Relaxed surfaces of PrAu2In (Fm-3m)

Miller indices refer to the conventional cell with roughly a = 7.1 Å. A slab's termination, or an adsorbate's site, needn't be the most stable one. Unless it was free, the lattice is the bulk crystal's, which may come from another functional.

A (110) slab (12 Au, 6 In and 6 Pr atoms), relaxed in r2SCAN:
24
Lattice="5.041 0 0 0 7.1291 0 0 0 28.1626" pbc="T T F"
Pr 0 0 7.68
In 0 3.565 7.789
Au 2.521 1.871 7.859
Au 2.521 5.259 7.859
Au 0 1.739 10.153
Au 0 5.39 10.153
In 2.521 0 10.274
Pr 2.521 3.565 10.421
Pr 0 0 12.713
In 0 3.565 12.778
Au 2.521 1.769 12.939
Au 2.521 5.36 12.939
Au 0 1.795 15.224
Au 0 5.334 15.224
In 2.521 0 15.384
Pr 2.521 3.565 15.45
Pr 0 0 17.742
In 0 3.565 17.888
Au 2.521 1.826 18.009
Au 2.521 5.303 18.009
Au 0 1.694 20.304
Au 0 5.435 20.304
In 2.521 0 20.373
Pr 2.521 3.565 20.483

A (111) slab (16 Au, 8 In and 8 Pr atoms), relaxed in r2SCAN:
32
Lattice="5.041 0 0 0 8.7313 0 0 0 32.0239" pbc="T T F"
In 0 2.816 8.121
Au 2.521 1.509 8.652
Au 0 5.629 9.087
Pr 2.521 4.214 9.847
Pr 0 8.676 9.798
Au 2.521 7.178 10.499
Au 0 2.772 11.146
In 2.521 1.306 11.839
In 0 5.709 11.978
Au 0 0.039 12.912
Au 2.521 4.146 12.875
Pr 2.521 7.11 13.751
Pr 0 2.923 14.179
Au 2.521 1.231 14.782
Au 0 5.918 15.152
In 2.521 4.395 16.036
In 0 8.702 15.988
Au 2.521 7.179 16.872
Au 0 3.135 17.242
Pr 2.521 1.442 17.845
Pr 0 5.987 18.273
Au 0 0.219 19.149
Au 2.521 4.327 19.112
In 2.521 7.388 20.046
In 0 3.059 20.185
Au 2.521 1.594 20.878
Au 0 5.919 21.525
Pr 0 0.152 22.177
Pr 2.521 4.421 22.226
Au 2.521 7.468 22.937
Au 0 2.857 23.372
In 2.521 1.549 23.903

A (331) slab (28 Au, 14 In and 14 Pr atoms), relaxed in r2SCAN:
56
Lattice="5.041 0 0 0 21.9733 0 0 0 27.0087" pbc="T T F"
In 0 3.6 8.073
Au 2.521 2.084 8.386
Pr 0 0.261 8.516
Pr 2.521 11 8.791
Au 2.521 20.477 8.84
Au 0 9.099 8.95
Au 0 12.681 9.027
Au 0 6.168 9.156
Au 2.521 17.438 9.161
In 0 18.851 9.238
In 2.521 7.636 9.456
Pr 0 15.529 10.035
Pr 2.521 4.385 10.292
Au 2.521 13.664 10.493
Au 0 2.454 10.746
In 2.521 0.71 11.026
Au 0 20.983 11.306
In 0 11.357 11.421
Au 2.521 9.826 11.544
Pr 2.521 19.135 11.634
Pr 0 7.995 11.821
Au 0 17.437 12.345
Au 2.521 6.378 12.562
In 2.521 15.613 12.675
Au 0 13.98 12.767
In 0 4.551 12.87
Au 2.521 2.946 13.117
Pr 0 1.156 13.504
Pr 2.521 12.143 13.504
Au 2.521 21.341 13.891
In 0 19.736 14.139
Au 0 10.307 14.242
In 2.521 8.673 14.334
Au 2.521 17.909 14.447
Au 0 6.849 14.664
Pr 0 16.291 15.188
Pr 2.521 5.151 15.375
Au 2.521 14.46 15.465
In 0 12.929 15.588
Au 0 3.303 15.702
In 2.521 1.603 15.983
Au 0 21.832 16.262
Au 2.521 10.622 16.516
Pr 2.521 19.901 16.717
Pr 0 8.757 16.974
In 2.521 16.65 17.553
In 0 5.436 17.771
Au 2.521 6.849 17.848
Au 0 18.118 17.853
Au 0 11.606 17.982
Au 0 15.187 18.059
Au 2.521 3.809 18.169
Pr 2.521 13.286 18.218
Pr 0 2.052 18.493
Au 2.521 0.229 18.623
In 0 20.686 18.936

A (211) slab (16 Au, 8 In and 8 Pr atoms), relaxed in r2SCAN with the first 16 atoms held:
32
Lattice="5.041 0 0 0 12.3479 0 0 0 25.7465" pbc="T T F"
Pr 0 0 10.69
Au 0 3.087 10.69
In 0 6.174 10.69
Au 0 9.261 10.69
In 2.521 2.058 12.146
Au 2.521 5.145 12.146
Pr 2.521 8.232 12.146
Au 2.521 11.319 12.146
Au 0 1.029 13.601
Pr 0 4.116 13.601
Au 0 7.203 13.601
In 0 10.29 13.601
Pr 2.521 0 15.056
Au 2.521 3.087 15.056
In 2.521 6.174 15.056
Au 2.521 9.261 15.056
In 0 2.014 7.87
Pr 0 8.198 7.913
Au 0 11.382 7.936
Au 0 5.084 8.039
Au 2.521 0.734 8.316
Au 2.521 7.029 9.077
In 2.521 10.251 9.103
Pr 2.521 3.871 9.174
In 0 2.097 16.643
Pr 0 8.477 16.572
Au 0 5.319 16.67
Au 0 11.614 17.431
Au 2.521 7.264 17.708
Au 2.521 0.966 17.811
Pr 2.521 4.15 17.833
In 2.521 10.333 17.877
